Relaxed surfaces of RbCO2N4 (C2/c)

Miller indices refer to the conventional cell with roughly a = 9.1 Å, b = 11.5 Å, c = 9.1 Å, beta = 110.9°. A slab's termination, or an adsorbate's site, needn't be the most stable one. Unless it was free, the lattice is the bulk crystal's, which may come from another functional.

A (110) slab (8 C, 32 N, 16 O and 8 Rb atoms), relaxed in r2SCAN+rVV10 with the first 28 atoms held:
64
Lattice="7.2925 0 0 -1.814 8.7227 0 0 0 30.5282" pbc="T T F"
N 4.563 4.608 12.742
Rb 2.724 1.325 12.79
O 5.485 1.816 12.768
O 0.152 2.728 12.9
N 3.329 7.291 13.051
N -1.43 8.27 13.152
O 3.562 4.111 13.304
O 5.521 5.023 13.435
Rb 0.99 5.514 13.414
N 6.443 2.232 13.462
N 3.938 7.357 14.204
C 5.2 7.845 14.251
N 6.288 2.128 14.77
O 0.547 8.034 14.891
N 1.36 2.332 15.217
N -1.637 7.939 15.536
C 0.063 2.349 15.595
N -0.349 8.136 15.758
N 2.274 2.461 16.14
O 0.174 5.261 16.085
Rb 4.546 4.737 16.227
Rb 4.696 0.218 16.797
N -0.325 2.495 16.884
O -0.039 8.417 16.939
N 0.484 5.542 17.266
C 1.887 2.606 17.429
N 1.772 5.739 17.488
N 0.589 2.624 17.807
N 1.685 4.559 7.245
N 0.923 4.356 8.003
N 3.866 2.704 8.735
C 2.86 1.944 9.126
N 2.053 1.089 9.22
O 2.008 6.916 9.273
N 4.393 3.674 9.438
Rb -0.979 6.788 9.585
Rb -0.431 2.235 10.192
N 2.277 7.311 10.419
C 3.765 4.002 10.654
N 3.548 7.614 10.659
O 2.588 3.72 10.905
O 1.362 7.453 11.275
N 4.734 4.635 11.421
C 3.989 7.718 11.949
N 5.248 8.212 12.002
O -0.41 5.635 18.133
N 2.958 2.823 18.236
C 2.221 5.832 18.77
N 3.531 6.18 18.826
O 5.859 0.739 19.517
N 2.802 2.744 19.563
O 2.077 8.654 19.595
Rb -0.703 8.102 19.773
N 1.522 5.49 19.88
N 4.071 6.313 19.995
O 1.828 2.187 20.1
N 4.851 0.449 20.204
O 3.723 3.23 20.236
Rb 6.544 3.502 20.4
N 2.071 5.632 21.046
C 3.338 6.108 21.096
O 5.925 6.038 21.753
N 3.804 6.371 22.371
N 5.057 6.392 22.571

A (11-3) slab (16 C, 64 N, 32 O and 16 Rb atoms), relaxed in r2SCAN+rVV10:
128
Lattice="7.2925 0 0 0.1846 20.6907 0 0 0 26.0937" pbc="T T F"
O 3.871 16.454 7.965
Rb 2.608 2.929 8.147
N 4.294 0.584 8.158
O 7.129 13.668 8.231
N 3.536 20.368 8.165
C 5.537 0.23 8.545
N 3.742 7.171 8.546
N 5.504 8.57 8.51
N 6.907 12.461 8.51
Rb 2.876 13.526 8.455
N 2.905 17.003 8.541
C 3.869 19.105 8.511
N 6.572 1.119 8.606
O 2.167 5.659 8.587
N 2.45 6.89 8.582
O 1.539 7.736 8.594
N 6.07 9.741 8.559
N 5.628 12.131 8.637
O 7.182 3.215 8.663
C 4.163 8.464 8.694
O 0.566 11.677 8.68
N 2.786 18.298 8.733
N 5.15 18.716 8.69
N 6.082 19.632 8.727
C 5.275 10.816 8.772
N 6.277 2.374 8.879
O 1.938 16.299 8.941
N 3.445 9.494 9.19
N 4.004 10.677 9.221
Rb 6.468 16.181 9.314
O 5.191 2.756 9.384
Rb 6.458 5.887 9.476
O 1.987 2.252 10.816
Rb 0.972 9.604 10.784
Rb 1.136 19.948 10.875
N 3.568 15.095 11.108
N 4.171 16.25 11.197
N 0.971 2.733 11.376
N 1.831 13.701 11.41
N 1.497 6.153 11.516
N 0.535 13.446 11.517
O 6.932 14.322 11.501
C 2.286 14.988 11.523
O 5.485 20.073 11.499
N 3.18 4.484 11.611
C 1.886 4.859 11.572
N 4.092 5.417 11.647
C 3.701 6.714 11.645
N 2.404 7.089 11.551
N 4.762 7.565 11.622
O 5.514 9.609 11.596
O 0.224 12.239 11.615
O 6.107 18.002 11.62
N 5.195 18.859 11.616
O 7.304 1.983 11.661
N 0.816 4.008 11.671
C 3.476 17.294 11.703
N 3.908 18.589 11.756
N 4.563 8.85 11.883
N 1.612 16.015 12.088
Rb 4.573 1.978 12.248
N 2.21 17.169 12.176
Rb 4.591 12.28 12.272
O 3.53 9.31 12.416
O 0.282 8.791 13.678
Rb 6.514 5.821 13.822
Rb 6.532 16.123 13.846
N 1.602 0.931 13.918
N 2.201 2.086 14.006
N 6.543 9.251 14.211
N 7.382 20.202 14.338
C 0.336 0.807 14.391
C 0.112 11.387 14.449
N 7.013 12.684 14.447
N 2.996 14.092 14.422
O 3.801 16.118 14.433
O 4.998 0.099 14.474
O 3.589 5.862 14.479
O 5.591 8.492 14.498
N 6.343 10.536 14.472
N 1.409 11.012 14.543
C 1.927 13.242 14.522
N 0.632 13.617 14.483
N 6.095 19.932 14.478
C 1.527 3.113 14.571
O 4.173 3.779 14.593
N 3.278 4.655 14.577
N 2.316 11.948 14.578
O 5.805 18.719 14.595
N 1.982 4.4 14.684
N 2.841 15.368 14.718
N 6.934 1.85 14.897
N 0.245 3.006 14.986
Rb 2.861 18.843 15.219
Rb 2.841 8.497 15.309
O 1.825 15.849 15.277
Rb 4.647 12.214 16.618
O 5.915 15.345 16.71
Rb 4.637 1.919 16.78
N 7.101 7.424 16.873
N 0.368 8.607 16.903
O 1.874 1.802 17.152
N 4.828 15.727 17.215
C 5.83 7.284 17.322
O 3.247 6.424 17.414
C 6.942 9.637 17.4
O 3.923 14.886 17.43
N 5.208 19.159 17.366
N 6.14 20.075 17.403
N 1.212 20.493 17.361
N 5.478 5.97 17.457
N 5.036 8.36 17.535
O 2.274 10.365 17.5
N 7.363 10.93 17.548
N 1.362 11.211 17.512
O 1.646 12.442 17.506
N 4.533 16.981 17.488
C 5.568 17.871 17.548
N 0.908 1.098 17.553
Rb 0.936 4.575 17.638
N 4.198 5.639 17.584
N 5.601 9.531 17.584
C 7.421 19.686 17.582
O 3.976 4.433 17.863
Rb 1.204 15.172 17.947
N 6.811 17.517 17.936
N 0.461 18.424 17.929
O 7.234 1.647 18.129

A (021) slab (12 C, 48 N, 24 O and 12 Rb atoms), relaxed in r2SCAN+rVV10 with the first 32 atoms held:
96
Lattice="8.9791 0 0 1.543 10.1842 0 0 0 29.4267" pbc="T T F"
C 8.52 4.678 12.694
N 3.239 6.082 12.711
N 7.283 4.102 12.77
C 2.002 5.506 12.786
Rb 3.753 2.032 13.493
N 4.16 5.771 13.607
O 5.189 6.486 13.598
N 9.23 4.487 13.831
N 1.487 4.901 13.88
O 8.349 7.258 14.125
N 1.32 8.231 14.179
N 3.267 9.359 14.152
Rb 8.242 1.464 14.323
O 7.09 10.024 14.251
O 4.074 4.82 14.415
N 4.503 9.555 14.521
C 2.557 8.37 14.743
N 9.379 7.509 14.795
N 7.176 9.617 15.43
C 5.019 8.756 15.482
N 3.072 7.571 15.704
O 1.959 2.122 15.81
Rb 6.769 5.477 15.902
O 9.464 7.101 15.975
N 6.256 8.895 16.046
N 4.308 7.767 16.073
O 8.205 9.868 16.1
N 4.545 2.04 16.345
N 5.782 2.455 16.394
O 0.844 0.455 16.627
N 1.873 1.171 16.618
Rb 2.28 4.91 16.732
N 2.113 6.429 8.026
N 7.239 9.132 8.012
N 5.163 7.868 8.307
C 6.2 8.439 8.31
C 3.08 7.006 8.355
O 9.375 9.432 8.506
Rb 8.415 5.145 8.7
N 8.379 8.772 8.718
N 4.041 7.631 8.99
O 2.15 0.432 9.433
N 4.096 1.412 9.494
N 6.089 2.471 9.468
O 8.329 7.85 9.56
O 0.962 3.09 9.685
Rb 3.641 4.364 9.725
N 7.33 2.607 9.837
C 5.372 1.419 9.949
N 3.209 0.588 10.051
N 5.937 0.442 10.694
C 7.848 1.699 10.695
N 0.997 2.601 10.829
O 6.443 5.337 11.045
N 7.18 0.591 11.073
Rb 2.177 8.793 11.127
O 3.384 0.033 11.173
N 9.048 1.821 11.341
O 1.988 2.824 11.573
N 9.028 5.305 11.609
N 1.285 5.719 11.659
O 5.321 3.706 11.929
N 6.358 4.409 11.881
Rb 6.719 8.143 11.987
C 4.025 1.456 17.448
N 7.73 2.843 17.449
N 2.792 0.868 17.523
C 6.484 2.282 17.535
N 8.653 2.527 18.331
O 0.715 3.224 18.297
Rb 9.721 8.955 18.258
N 4.715 1.328 18.606
N 5.951 1.74 18.651
O 3.955 4.13 18.801
N 5.906 5.076 18.966
Rb 5.433 8.236 19.004
N 7.806 6.268 19.107
O 2.61 6.911 19.063
O 8.567 1.584 19.155
N 4.981 4.318 19.509
N 9.045 6.439 19.472
C 7.129 5.197 19.572
N 2.77 6.406 20.209
C 9.606 5.524 20.296
O 7.877 9.378 20.318
N 7.666 4.307 20.429
Rb 2.35 2.552 20.524
O 5.051 3.804 20.646
N 8.911 4.464 20.788
N 1.894 5.581 20.779
O 3.806 6.631 20.848
Rb 6.817 1.706 21.44
N 1.919 8.951 21.475
N 7.5 9.06 21.5
O 6.788 8.055 21.585
N 2.404 9.924 21.595

A (11-2) slab (12 C, 48 N, 24 O and 12 Rb atoms), relaxed in r2SCAN+rVV10 with the first 37 atoms held:
96
Lattice="7.2925 0 0 1.9492 14.5132 0 0 0 28.3914" pbc="T T F"
O 1.966 0.969 12.049
N 6.993 11.269 12.041
N 3.987 9.542 12.243
N 5.705 10.993 12.15
O 7.303 12.475 12.18
N 0.965 1.327 12.708
O 7.3 0.533 12.862
N 3.174 3.011 13.213
Rb 4.538 0.386 13.331
N 0.81 2.522 13.252
C 1.877 3.373 13.326
N 4.088 3.923 13.407
N 1.489 4.634 13.629
C 3.701 5.184 13.71
Rb 8.331 8.17 13.705
N 2.403 5.545 13.823
N 4.768 6.035 13.784
O 5.57 8.023 14.174
N 4.613 7.229 14.328
N 3.539 13.528 14.793
O 7.516 10.595 14.855
N 1.821 12.077 14.885
O 3.611 7.588 14.986
N 7.826 11.801 14.994
N 2.199 0.12 15.125
O 6.93 12.651 15.195
C 2.277 13.317 15.236
Rb 4.595 10.549 15.396
Rb 6.51 3.775 15.739
C 1.535 1.007 15.899
O 4.175 1.673 15.94
N 8.907 14.204 16.01
N 3.28 2.523 16.141
O 7.494 6.736 16.148
N 1.991 2.247 16.249
N 0.274 0.796 16.342
O 3.589 3.729 16.28
O 5.586 9.794 8.124
N 4.64 10.277 8.768
N 5.395 13.646 8.875
C 5.678 12.329 9.037
N 6.357 14.509 9.044
O 3.65 9.574 9.088
N 4.563 11.554 9.121
Rb 8.189 9.191 9.239
N 6.947 11.878 9.159
N 7.898 12.754 9.381
C 7.571 14.058 9.422
Rb 2.644 2.203 9.592
N 6.659 0.404 9.678
N 6.344 1.566 10.199
O 7.238 2.449 10.179
O 2.031 4.803 10.641
O 5.243 1.827 10.757
N 2.345 6.01 10.814
N 3.629 6.275 10.829
N 5.369 7.695 10.83
O 1.436 6.871 10.934
N 5.963 8.809 11.144
C 4.072 7.527 11.174
Rb 6.41 4.846 11.48
Rb 2.903 12.5 11.521
C 5.258 9.745 11.822
O 7.896 10.424 11.844
N 3.387 8.428 11.911
N 6.466 7.101 16.761
O 5.504 6.312 16.885
N 6.288 8.308 17.277
N 1.363 8.762 17.35
C 7.36 9.143 17.407
Rb 2.771 6.11 17.626
N 2.277 9.664 17.579
N 6.979 10.412 17.692
Rb 6.567 13.94 17.787
C 1.897 10.933 17.852
N 7.896 11.315 17.908
N 2.984 11.761 17.961
O 3.848 13.72 18.37
N 2.842 12.97 18.477
N 7.032 4.729 18.937
O 1.822 13.382 19.061
Rb 0.889 1.838 19.234
N 5.406 3.191 19.234
N 7.601 5.878 19.202
O 3.885 1.622 19.341
N 4.125 2.858 19.294
O 3.182 3.671 19.272
C 5.769 4.505 19.367
Rb 4.546 9.38 19.69
N 4.985 5.512 19.815
C 6.896 6.789 19.91
N 5.555 6.646 20.091
O 2.227 7.461 20.14
N 7.319 8.025 20.298
N 1.324 8.313 20.29
O 1.611 9.517 20.464
